Relaxed surfaces of Ca3Bi2Te6 (R-3m)

Miller indices refer to the conventional cell with roughly a = 4.5 Å, c = 65.0 Å. A slab's termination, or an adsorbate's site, needn't be the most stable one. Unless it was free, the lattice is the bulk crystal's, which may come from another functional.

A (0001) slab (2 Bi, 3 Ca and 6 Te atoms), relaxed in r2SCAN+rVV10:
11
Lattice="4.4463 0 0 -2.2232 3.8506 0 0 0 33.5399" pbc="T T F"
Te 0 0 7.526
Bi 2.223 1.284 9.183
Te 0 2.567 11.245
Ca 0 0 13.085
Te 2.223 1.284 14.925
Ca 0 2.567 16.77
Te 0 0 18.615
Ca 2.223 1.284 20.455
Te 0 2.567 22.295
Bi 0 0 24.357
Te 2.223 1.284 26.014
